Relaxed structures from a DFT study of these cases:
- Mo(CO)6 adsorbed on a full inhibitor layer of hexafluoroacetylacetone (enol) (bound by Hhfac + OH* → C5HO2F6* + H2O; 2.7 per nm²) on amorphous Al2O3 with 7.2 OH per nm²
- the reaction [C5HF6O2]* + Mo(CO)6 → [C5HF6O2]Mo(CO)5* + CO at a full inhibitor layer of hexafluoroacetylacetone (enol) (bound by Hhfac + OH* → C5HO2F6* + H2O; 2.7 per nm²) on amorphous Al2O3 with 7.2 OH per nm²
- the reaction Mo(CO)6 → Mo(CO)5* + CO at a full inhibitor layer of hexafluoroacetylacetone (enol) (bound by Hhfac + OH* → C5HO2F6* + H2O; 2.7 per nm²) on amorphous Al2O3 with 7.2 OH per nm²
- Mo(CO)6 adsorbed on a full inhibitor layer of hexafluoroacetylacetone (enol) (bound by Hhfac + OH* → C5HO2F6* + H2O; 2.7 per nm²), less one molecule per cell, on amorphous Al2O3 with 7.2 OH per nm²
- the reaction [C5HF6O2]* + Mo(CO)6 → [C5HF6O2]Mo(CO)5* + CO at a full inhibitor layer of hexafluoroacetylacetone (enol) (bound by Hhfac + OH* → C5HO2F6* + H2O; 2.7 per nm²), less one molecule per cell, on amorphous Al2O3 with 7.2 OH per nm²
- the reaction Mo(CO)6 → Mo(CO)5* + CO at a full inhibitor layer of hexafluoroacetylacetone (enol) (bound by Hhfac + OH* → C5HO2F6* + H2O; 2.7 per nm²), less one molecule per cell, on amorphous Al2O3 with 7.2 OH per nm²

They can include metastable forms and reference structures, such as a clean host or a free molecule. Learned potentials proposed many of the starting structures, and made any amorphous part.

A slab (Al36C16F12H14MoO69), relaxed in r2SCAN+rVV10 with the first 52 atoms held:
148
Lattice="10.3634 0 0 -0.0736 10.699 0 0 0 35" pbc="T T F"
H 0.559 4.656 6
H 9.607 0.713 6.199
H 5.632 10.403 6.731
O 0.467 5.129 6.829
O 9.748 10.666 6.761
H 9.216 6.821 7.071
O 5.081 10.394 7.52
H 5.85 3.325 7.611
H 1.074 0.032 7.696
O 8.667 6.339 7.703
O 9.895 2.857 7.856
O 7.309 9.059 7.923
O 7.394 1.112 8.008
O 5.21 2.731 8.013
O 2.407 3.369 8.13
Al 9.449 4.684 8.081
Al 1.776 5.05 8.104
O 2.843 6.349 8.106
Al 8.641 10.293 8.097
O 1.708 0.529 8.281
Al 1.059 2.227 8.485
Al 5.694 1.061 8.626
O 7.882 4.029 8.639
O 9.609 8.793 8.656
Al 8.473 2.212 8.85
Al 5.698 9.097 8.78
Al 8.071 7.672 8.858
O 3.776 9.044 9.201
Al 3.864 3.176 9.336
O 0.419 4.942 9.326
O 9.387 0.712 9.424
Al 3.141 7.388 9.432
O 4.031 1.361 9.509
O 6.329 7.542 9.528
Al 2.936 10.63 9.5
O 5.972 10.427 9.972
Al 6.879 4.149 10.114
O 0.801 2.328 10.245
O 5.134 4.168 10.174
Al 10.305 8.272 10.16
O 1.593 7.613 10.329
O 9.011 7.104 10.36
O 7.605 2.534 10.503
O 2.728 4.054 10.619
Al 0.226 0.58 10.739
O 4.096 6.629 10.674
Al 0.954 4.024 10.781
O 1.936 10.629 10.955
O 7.274 5.504 11.122
Al 5.875 6.843 11.183
O 9.971 9.604 11.252
Al 4.009 4.947 11.604
Al 5.892 10.12 11.64
Al 8.887 5.931 11.713
O 10.071 4.565 11.952
Al 8.014 1.813 12.098
Al 1.999 7.273 12.065
O 9.733 1.311 12.189
O 6.362 8.447 12.19
O 4.393 10.539 12.5
O 6.882 0.549 12.586
O 2.497 5.662 12.585
O 5.233 5.979 12.626
O 0.29 7.449 12.653
Al 2.56 10.414 12.687
O 4.486 3.604 12.831
Al 10.108 9.161 12.898
O 2.755 8.531 13.04
O 7.629 3.088 13.234
O 2.299 1.473 13.277
O 8.629 5.925 13.526
O 0.91 10.251 13.525
Al 0.389 1.236 13.696
Al 3.502 2.555 13.839
Al 6.016 3.355 13.819
Al 9.686 4.384 13.837
Al 7.076 8.5 13.861
O 8.815 8.639 13.92
Al 5.342 0.225 14.042
O 0.152 2.889 14.328
Al 2.274 5.436 14.317
Al 5.171 6.16 14.333
Al 9.96 7.046 14.385
O 5.065 1.902 14.507
O 0.574 5.53 14.542
O 2.61 3.758 14.847
O 6.524 7.153 14.818
O 6.577 9.968 14.794
O 9.367 0.806 14.865
O 6.037 4.724 14.944
O 3.515 6.627 14.907
Al 2.812 8.377 14.888
O 3.736 10.013 14.906
H 1.691 3.38 14.974
O 0.996 8.07 15.129
Al 7.64 5.659 15.316
O 8.674 4.179 15.43
Al 9.176 2.482 15.622
H 3.407 10.608 15.62
Al 8.008 10.63 15.67
O 8.966 6.852 15.887
H 0.803 8.24 16.062
O 7.672 1.591 16.336
H 8.68 7.711 16.278
O 2.622 1.228 16.356
O 2.659 8.526 16.82
O 8.414 9.39 16.805
H 6.974 1.919 16.907
O 0.067 2.256 16.911
F 5.304 8.42 16.948
O 7.137 5.761 17.385
F 4.904 0.47 17.467
C 2.779 1.549 17.544
H 9.004 9.519 17.552
F 4.892 2.614 17.75
O 0.818 5.105 17.906
C 3.171 8.628 17.967
C 4.234 1.479 18.066
C 0.489 2.195 18.094
C 4.648 8.225 18.09
C 7.824 6.305 18.171
F 4.694 6.907 18.374
C 1.799 1.965 18.468
C 0.055 5.663 18.552
F 8.749 3.057 18.731
O 0.206 8.529 18.796
F 5.292 8.874 19.064
C 2.538 9 19.144
C 9.774 2.317 19.175
F 9.29 1.087 19.444
F 4.33 1.303 19.384
H 2.066 2.06 19.509
C 1.163 8.995 19.451
Mo 9.078 6.766 19.629
H 3.193 9.24 19.971
F 10.224 2.846 20.313
C 8.144 5.274 20.458
C 7.796 8.052 20.611
F 1.471 0.139 20.945
C 0.887 9.595 20.861
O 7.573 4.42 20.979
F 9.952 9.673 21.135
O 7.096 8.736 21.195
C 10.274 6.493 21.305
F 1.477 8.863 21.821
O 0.446 6.095 22.232
O 8.268 8.783 26.441
C 8.77 8.313 27.332

A slab (Al36C15F12H14MoO68), relaxed in r2SCAN+rVV10 with the first 52 atoms held:
146
Lattice="10.3634 0 0 -0.0736 10.699 0 0 0 35" pbc="T T F"
H 0.559 4.656 6
H 9.607 0.713 6.199
H 5.632 10.403 6.731
O 0.467 5.129 6.829
O 9.748 10.666 6.761
H 9.216 6.821 7.071
O 5.081 10.394 7.52
H 5.85 3.325 7.611
H 1.074 0.032 7.696
O 8.667 6.339 7.703
O 9.895 2.857 7.856
O 7.309 9.059 7.923
O 7.394 1.112 8.008
O 5.21 2.731 8.013
O 2.407 3.369 8.13
Al 9.449 4.684 8.081
Al 1.776 5.05 8.104
O 2.843 6.349 8.106
Al 8.641 10.293 8.097
O 1.708 0.529 8.281
Al 1.059 2.227 8.485
Al 5.694 1.061 8.626
O 7.882 4.029 8.639
O 9.609 8.793 8.656
Al 8.473 2.212 8.85
Al 5.698 9.097 8.78
Al 8.071 7.672 8.858
O 3.776 9.044 9.201
Al 3.864 3.176 9.336
O 0.419 4.942 9.326
O 9.387 0.712 9.424
Al 3.141 7.388 9.432
O 4.031 1.361 9.509
O 6.329 7.542 9.528
Al 2.936 10.63 9.5
O 5.972 10.427 9.972
Al 6.879 4.149 10.114
O 0.801 2.328 10.245
O 5.134 4.168 10.174
Al 10.305 8.272 10.16
O 1.593 7.613 10.329
O 9.011 7.104 10.36
O 7.605 2.534 10.503
O 2.728 4.054 10.619
Al 0.226 0.58 10.739
O 4.096 6.629 10.674
Al 0.954 4.024 10.781
O 1.936 10.629 10.955
O 7.274 5.504 11.122
Al 5.875 6.843 11.183
O 9.971 9.604 11.252
Al 4.009 4.947 11.604
Al 5.893 10.12 11.641
Al 8.887 5.93 11.712
O 10.07 4.565 11.952
Al 8.014 1.813 12.098
Al 1.999 7.273 12.065
O 9.734 1.31 12.189
O 6.362 8.446 12.19
O 4.392 10.539 12.501
O 6.882 0.549 12.586
O 2.497 5.662 12.585
O 5.233 5.979 12.626
O 0.291 7.45 12.653
Al 2.56 10.414 12.687
O 4.487 3.604 12.831
Al 10.108 9.162 12.899
O 2.756 8.531 13.04
O 7.63 3.088 13.236
O 2.299 1.474 13.277
O 8.63 5.926 13.525
O 0.91 10.251 13.525
Al 0.388 1.236 13.696
Al 3.502 2.555 13.839
Al 6.016 3.355 13.819
Al 9.684 4.384 13.837
Al 7.075 8.498 13.861
O 8.814 8.64 13.92
Al 5.34 0.225 14.043
O 0.15 2.889 14.328
Al 2.273 5.435 14.317
Al 5.171 6.159 14.333
Al 9.959 7.045 14.385
O 5.065 1.901 14.507
O 0.574 5.53 14.542
O 2.61 3.758 14.846
O 6.523 7.152 14.819
O 6.576 9.967 14.793
O 9.367 0.805 14.864
O 6.036 4.723 14.945
O 3.514 6.627 14.907
Al 2.812 8.376 14.887
O 3.736 10.012 14.907
H 1.692 3.379 14.976
O 0.996 8.069 15.129
Al 7.638 5.659 15.322
O 8.673 4.18 15.431
Al 9.174 2.482 15.62
H 3.406 10.607 15.621
Al 8.008 10.629 15.668
O 8.966 6.853 15.887
H 0.804 8.238 16.062
O 7.67 1.59 16.333
H 8.681 7.712 16.278
O 2.619 1.227 16.357
O 2.659 8.524 16.821
O 8.413 9.389 16.805
H 6.97 1.917 16.903
O 0.064 2.255 16.91
F 5.306 8.421 16.95
O 7.137 5.763 17.379
F 4.901 0.468 17.471
C 2.775 1.545 17.546
H 9.001 9.521 17.553
F 4.887 2.612 17.752
O 0.811 5.096 17.899
C 3.171 8.626 17.968
C 4.23 1.476 18.069
C 0.484 2.189 18.095
C 4.648 8.224 18.091
C 7.824 6.305 18.167
F 4.696 6.905 18.373
C 1.793 1.958 18.47
C 0.052 5.656 18.546
F 8.741 3.044 18.73
O 0.206 8.521 18.797
F 5.292 8.871 19.066
C 2.537 8.995 19.146
C 9.768 2.306 19.174
F 9.286 1.074 19.442
F 4.326 1.302 19.387
H 2.058 2.049 19.511
C 1.162 8.987 19.453
Mo 9.076 6.761 19.626
H 3.193 9.236 19.972
F 10.215 2.835 20.314
C 8.14 5.269 20.45
C 7.796 8.043 20.613
C 0.886 9.584 20.865
F 1.469 0.128 20.952
O 7.565 4.415 20.966
F 9.951 9.66 21.138
O 7.095 8.723 21.201
C 10.269 6.479 21.304
F 1.476 8.849 21.823
O 0.437 6.08 22.232
